Relaxed surfaces of BaSe2 (C2/c)

Miller indices refer to the conventional cell with roughly a = 9.8 Å, b = 4.9 Å, c = 9.3 Å, beta = 118.5°. A slab's termination, or an adsorbate's site, needn't be the most stable one. Unless it was free, the lattice is the bulk crystal's, which may come from another functional.

A (111) slab (8 Ba and 16 Se atoms), relaxed in r2SCAN+rVV10:
24
Lattice="5.4714 0 0 1.6699 10.3917 0 0 0 27.5434" pbc="T T F"
Se 5.988 7.047 7.787
Se 1.476 2.579 8.289
Ba 4.602 10.024 8.343
Se 4.531 2.41 8.771
Ba 3.175 5.402 8.939
Se 1.785 8.468 9.259
Ba 0.679 2.293 11.539
Se 3.758 9.612 11.464
Se 4.786 5.395 11.8
Se 2.363 5.098 12.143
Ba 6.464 8.155 12.533
Se 3.385 0.827 12.724
Se 5.35 1.853 14.82
Ba 3.94 4.917 15.011
Se 2.57 7.973 15.401
Se 5.618 7.676 15.743
Ba 2.584 0.387 16.005
Se 1.175 3.46 16.08
Se 3.148 4.604 18.284
Ba 1.758 7.669 18.605
Se 4.203 0.27 18.772
Ba 5.802 3.048 19.2
Se 1.787 0.101 19.254
Se 4.416 6.025 19.757

A (10-1) slab (8 Ba and 16 Se atoms), relaxed in r2SCAN+rVV10:
24
Lattice="4.9156 0 0 0 9.8653 0 0 0 29.9987" pbc="T T F"
Se 3.177 1.005 7.822
Se 4.197 5.937 7.822
Ba 1.777 3.857 8.876
Ba 0.681 8.79 8.876
Se 4.23 1.732 9.857
Se 3.144 6.665 9.857
Se 0.645 3.657 11.974
Se 1.812 8.59 11.974
Ba 3.08 1.573 12.96
Ba 4.293 6.505 12.96
Se 1.83 4.424 13.937
Se 0.628 9.357 13.937
Se 4.288 1.418 16.062
Se 3.086 6.351 16.062
Ba 0.622 4.269 17.039
Ba 1.835 9.202 17.039
Se 3.103 2.185 18.025
Se 4.27 7.117 18.025
Se 1.772 4.11 20.142
Se 0.686 9.042 20.142
Ba 4.235 1.985 21.123
Ba 3.139 6.917 21.123
Se 0.719 4.837 22.177
Se 1.739 9.77 22.177

A (31-5) slab (12 Ba and 24 Se atoms), relaxed in r2SCAN+rVV10:
36
Lattice="8.8466 0 0 -3.6565 12.9243 0 0 0 26.3056" pbc="T T F"
Se 3.9 6.471 8.014
Se -3.376 12.541 8.24
Ba 5.252 9.353 8.785
Ba 2.257 2.102 9.144
Se -1.318 11.719 9.183
Se -0.138 4.24 9.515
Se 4.086 4.808 9.725
Se 1.754 10.253 9.811
Ba 1.821 6.879 10.442
Ba 7.12 0.086 10.819
Se 4.657 2.153 11.386
Se 3.509 9.778 11.38
Se 0.162 2.854 11.46
Ba 6.504 4.947 11.845
Se 6.177 8.233 11.766
Ba -0.667 10.848 12.326
Se -0.513 7.607 12.687
Se 0.636 0.145 13.092
Se 4.813 0.577 13.213
Se 2.306 6.04 13.619
Ba 2.46 2.798 13.979
Se 4.463 5.414 14.54
Ba 4.136 8.7 14.461
Se 1.631 10.792 14.845
Se 7.13 3.868 14.925
Se -2.864 11.494 14.92
Ba 7.176 0.636 15.487
Ba -0.028 6.768 15.863
Se 0.039 3.393 16.494
Se -2.293 8.839 16.581
Se 1.931 9.406 16.791
Se 3.111 1.927 17.122
Ba -0.464 11.545 17.162
Ba 5.388 4.293 17.52
Se 5.169 1.105 18.066
Se 6.74 7.175 18.291

A (011) slab (10 Ba and 20 Se atoms), relaxed in r2SCAN+rVV10:
30
Lattice="9.7766 0 0 4.3405 9.5883 0 0 0 25.4946" pbc="T T F"
Se 5.799 5.286 7.945
Se 5.722 0.641 8.108
Ba 3.637 2.994 8.207
Se 7.897 9.482 8.922
Se 7.813 4.934 9.185
Ba 10.112 7.228 9.247
Se 10.725 4.004 9.801
Ba 8.079 1.826 10.132
Se 5.024 9.283 10.3
Se 12.772 8.202 11.049
Ba 5.44 6.054 11.102
Se 2.923 3.793 11.22
Ba 3.216 0.578 12.231
Se 5.723 2.795 12.168
Se 9.994 7.967 12.387
Se 7.916 6.938 13.107
Se 7.847 2.521 13.327
Ba 10.353 4.738 13.263
Se 0.87 1.524 14.275
Se 5.138 6.703 14.445
Ba 12.47 8.851 14.393
Se 3.109 5.622 15.195
Ba 5.49 3.49 15.362
Se 2.844 1.312 15.694
Ba 7.798 7.677 16.248
Se 5.756 0.382 16.31
Se 10.013 5.423 16.572
Ba 9.933 2.322 17.288
Se 7.848 4.675 17.386
Se 7.77 0.03 17.55

A (31-3) slab (10 Ba and 20 Se atoms), relaxed in r2SCAN+rVV10:
30
Lattice="8.8466 0 0 -3.0038 9.3969 0 0 0 27.6126" pbc="T T F"
Se 3.213 6.862 8.081
Se 4.506 2.789 8.44
Ba 6.089 5.49 8.506
Se 6.625 2.579 9.582
Ba 1.756 9.298 9.949
Se -0.192 6.515 10.303
Se 4.018 7.043 10.328
Ba 2.276 4.29 10.476
Se 0.547 1.437 10.676
Se 2.57 1.388 12
Ba -2.323 8.044 12.369
Se 0.03 5.767 12.584
Se 4.602 5.238 12.673
Ba 7.061 2.948 12.833
Se 5.221 0.163 13.215
Se 7.329 0.066 14.397
Ba 2.485 6.678 14.78
Se 4.944 4.388 14.939
Se 0.67 3.859 15.029
Ba 3.022 1.582 15.243
Se -1.87 8.238 15.613
Se 0.153 8.189 16.937
Ba -1.576 5.336 17.136
Se 5.528 2.583 17.285
Se 0.892 3.111 17.31
Ba 7.791 0.328 17.663
Se 2.921 7.047 18.03
Ba 3.457 4.136 19.106
Se 5.04 6.837 19.173
Se 6.333 2.764 19.531

A (11-1) slab (8 Ba and 16 Se atoms), relaxed in r2SCAN+rVV10:
24
Lattice="5.4714 0 0 0.6146 8.5869 0 0 0 31.6094" pbc="T T F"
Ba 1.105 4.453 8.316
Se 3.844 6.228 8.448
Se 0.165 1.623 9.333
Se 2.621 2.029 9.56
Se 5.006 6.047 10.554
Ba 2.33 7.87 11.033
Ba 4.266 3.136 12.115
Se 1.564 4.942 12.643
Se 3.406 0.307 13.704
Se 0.361 0.769 13.719
Se 2.844 4.767 14.692
Ba 5.613 6.505 15.273
Ba 2.045 1.927 16.336
Se 4.814 3.664 16.917
Se 1.826 7.662 17.89
Se 4.252 8.124 17.905
Se 0.622 3.489 18.966
Ba 3.392 5.296 19.495
Ba 5.329 0.561 20.577
Se 2.652 2.384 21.056
Se 5.037 6.402 22.05
Se 2.022 6.809 22.276
Se 3.815 2.204 23.162
Ba 1.082 3.978 23.294

A (11-2) slab (10 Ba and 20 Se atoms), relaxed in r2SCAN+rVV10 with the first 12 atoms held:
30
Lattice="5.4714 0 0 -2.6487 10.6991 0 0 0 30.8799" pbc="T T F"
Se 4.758 1.359 12.148
Ba 1.303 8.809 12.491
Se 0.492 5.554 12.842
Se 1.793 4.624 14.658
Ba 0.982 1.369 15.009
Se 2.998 8.819 15.353
Se -0.099 9.253 15.527
Ba -0.905 6.004 15.871
Se 3.755 2.749 16.222
Se -0.416 1.819 18.038
Ba 1.596 9.263 18.389
Se 0.79 6.014 18.732
Se 0.902 10.001 7.951
Ba -0.313 6.97 8.512
Se -0.917 3.72 8.573
Se 1.428 4.205 8.743
Ba 0.743 0.918 9.1
Se 2.342 8.556 9.327
Se -1.371 7.322 11.478
Ba 3.199 4.184 11.643
Se 2.381 0.938 11.98
Se 3.167 6.435 18.9
Ba 2.349 3.189 19.237
Se 1.447 0.051 19.402
Se 0.557 9.516 21.553
Ba -0.667 6.455 21.78
Se 4.12 3.168 22.137
Se 0.994 3.654 22.307
Ba 0.389 0.403 22.368
Se 1.997 8.071 22.929

A (100) slab (16 Ba and 32 Se atoms), relaxed in r2SCAN+rVV10 with the first 28 atoms held:
48
Lattice="9.3066 0 0 0 9.8311 0 0 0 33.0964" pbc="T T F"
Se 7.49 0.632 12.224
Se 2.837 4.284 12.224
Se 7.49 5.547 12.224
Se 2.837 9.2 12.224
Ba 4.7 1.831 13.58
Ba 0.047 3.084 13.58
Ba 4.7 6.747 13.58
Ba 0.047 8 13.58
Se 1.91 0.632 14.937
Se 6.563 4.284 14.937
Se 1.91 5.547 14.937
Se 6.563 9.2 14.937
Se 0.557 1.826 16.548
Se 5.211 3.089 16.548
Se 0.557 6.742 16.548
Se 5.211 8.005 16.548
Ba 7.074 0.626 17.904
Ba 2.42 4.289 17.904
Ba 7.074 5.542 17.904
Ba 2.42 9.205 17.904
Se 4.283 1.826 19.261
Se 8.936 3.089 19.261
Se 4.283 6.742 19.261
Se 8.936 8.005 19.261
Se 2.931 0.632 20.872
Se 7.584 4.284 20.872
Se 2.931 5.547 20.872
Se 7.584 9.2 20.872
Se 5.128 6.766 7.993
Se 0.475 7.981 7.993
Ba 2.382 5.742 9.221
Ba 7.035 9.005 9.221
Ba 2.081 0.376 9.471
Ba 6.735 4.539 9.471
Se 8.855 6.773 10.358
Se 4.201 7.973 10.358
Se 8.612 1.867 10.451
Se 3.959 3.049 10.451
Ba 0.141 1.849 22.174
Ba 4.794 3.066 22.174
Ba 0.074 6.731 22.185
Ba 4.727 8.016 22.185
Se 6.639 5.559 23.616
Se 1.985 9.187 23.616
Se 5.733 0.581 24.04
Se 1.08 4.334 24.04
Se 3.468 0.964 24.597
Se 8.121 3.951 24.597

A (22-3) slab (12 Ba and 24 Se atoms), relaxed in r2SCAN+rVV10 with the first 14 atoms held:
36
Lattice="5.4714 0 0 -2.0341 18.8978 0 0 0 27.2975" pbc="T T F"
Ba 4.245 0.625 11.726
Ba 2.358 5.339 11.745
Se 1.405 16.388 12.646
Se 1.547 2.199 12.672
Se 0.199 12.136 12.712
Se -1.693 16.846 12.739
Ba -0.612 8.996 13.639
Ba 2.973 13.71 13.658
Se 2.848 1.609 14.625
Se 4.054 5.861 14.559
Se 2.162 10.57 14.585
Se 0.956 6.319 14.652
Ba 0.15 3.184 15.571
Ba 0.003 17.367 15.553
Ba 1.094 2.545 8.292
Se -1.866 18.454 8.732
Se 3.828 4.255 8.817
Se 2.575 14.015 9.037
Se 0.582 18.803 9.012
Ba -0.246 15.768 9.88
Ba 1.355 11.007 9.963
Se 3.99 12.671 10.516
Se 0.683 7.963 10.697
Se 5.043 3.71 10.821
Se 3.103 8.456 10.88
Se -0.742 14.251 16.418
Se 4.823 0.098 16.476
Se 1.678 14.744 16.6
Se 3.842 10.035 16.782
Ba 1.006 11.7 17.334
Ba 2.607 6.938 17.417
Se 1.779 3.904 18.285
Se -0.214 8.691 18.26
Se -1.467 18.451 18.48
Se 4.226 4.252 18.566
Ba 3.301 1.264 19.005

A (110) slab (16 Ba and 32 Se atoms), relaxed in r2SCAN+rVV10 with the first 26 atoms held:
48
Lattice="8.6089 0 0 2.0255 10.7537 0 0 0 32.8939" pbc="T T F"
Se 6.386 1.77 12.173
Se 7.399 7.147 12.173
Se 6.433 4.177 12.416
Se 7.446 9.554 12.416
Se 1.983 1.998 13.514
Se 2.995 7.375 13.514
Ba 9.338 5.057 13.887
Ba 10.35 10.434 13.887
Ba 4.885 2.874 14.976
Ba 5.897 8.25 14.976
Se 2.618 0.555 15.349
Se 3.631 5.932 15.349
Se 7.79 3.753 16.447
Se 8.802 9.13 16.447
Se 6.823 0.783 16.689
Se 7.836 6.16 16.689
Se 3.386 3.981 17.787
Se 4.399 9.358 17.787
Ba 1.119 1.662 18.16
Ba 2.132 7.039 18.16
Ba 6.288 4.856 19.249
Ba 7.301 10.233 19.249
Se 4.021 2.538 19.622
Se 5.034 7.915 19.622
Se 8.18 0.359 20.72
Se 9.193 5.736 20.72
Se 7.479 10.153 7.284
Se 5.439 1.635 8.08
Se 6.008 8.875 8.634
Se 1.619 5.357 9.232
Se 2.639 10.699 9.293
Ba 8.044 2.871 9.714
Ba 8.994 8.461 9.673
Ba 3.544 0.792 10.571
Ba 4.466 6.374 10.707
Se 2.29 3.964 11.079
Se 3.233 9.354 11.179
Se 8.193 2.753 20.854
Se 9.299 8.109 21.128
Se 4.628 5.968 21.976
Se 3.886 0.625 22.078
Ba 3.723 9.088 22.324
Ba 2.363 3.61 22.51
Ba 6.598 2.041 23.54
Ba 7.572 6.518 23.495
Se 6.556 9.954 23.907
Se 4.908 4.863 24.094
Se 8.776 3.909 24.637
